Relaxed crystal structures

TiW2B6 (P63/mmc), relaxed in PBE:
{"group": "P6_3/mmc", "cell": {"a": 5.296, "c": 6.448}, "sites": [["W", "2b", 0, 0, 0.25], ["W", "2c", "1/3", "2/3", 0.25], ["Ti", "2d", "1/3", "2/3", 0.75], ["B", "12i", 0.3342, 0, 0]]}

W2MnB6 (Cmcm), relaxed in PBE:
{"group": "Cmcm", "cell": {"a": 8.684, "b": 4.989, "c": 7.548}, "sites": [["Mn", "4c", 0, 0.3348, 0.25], ["W", "8g", 0.3353, 0.3296, 0.25], ["B", "8f", 0, 0.3343, 0.5386], ["B", "16h", 0.3344, 0.3322, 0.5449]]}

W2CrB6 (Cmcm), no spin, relaxed in PBE:
{"group": "Cmcm", "cell": {"a": 8.678, "b": 5.004, "c": 7.604}, "sites": [["Cr", "4c", 0, 0.335, 0.25], ["W", "8g", 0.3346, 0.3315, 0.25], ["B", "8f", 0, 0.3351, 0.5376], ["B", "16h", 0.3345, 0.3321, 0.5436]]}

WB2 (Pmmn), relaxed in PBE:
{"group": "Pmmn", "origin": 2, "cell": {"a": 4.663, "b": 2.922, "c": 4.231}, "sites": [["W", "2a", 0.25, 0.25, 0.1207], ["B", "4f", 0.0574, 0.25, 0.6153]]}

W2ReB6 (Cmcm), no spin, relaxed in PBE:
{"group": "Cmcm", "cell": {"a": 8.76, "b": 5.06, "c": 7.674}, "sites": [["Re", "4c", 0, 0.3342, 0.25], ["W", "8g", 0.3337, 0.3329, 0.25], ["B", "8f", 0, 0.3336, 0.5428], ["B", "16h", 0.3336, 0.3334, 0.5423]]}
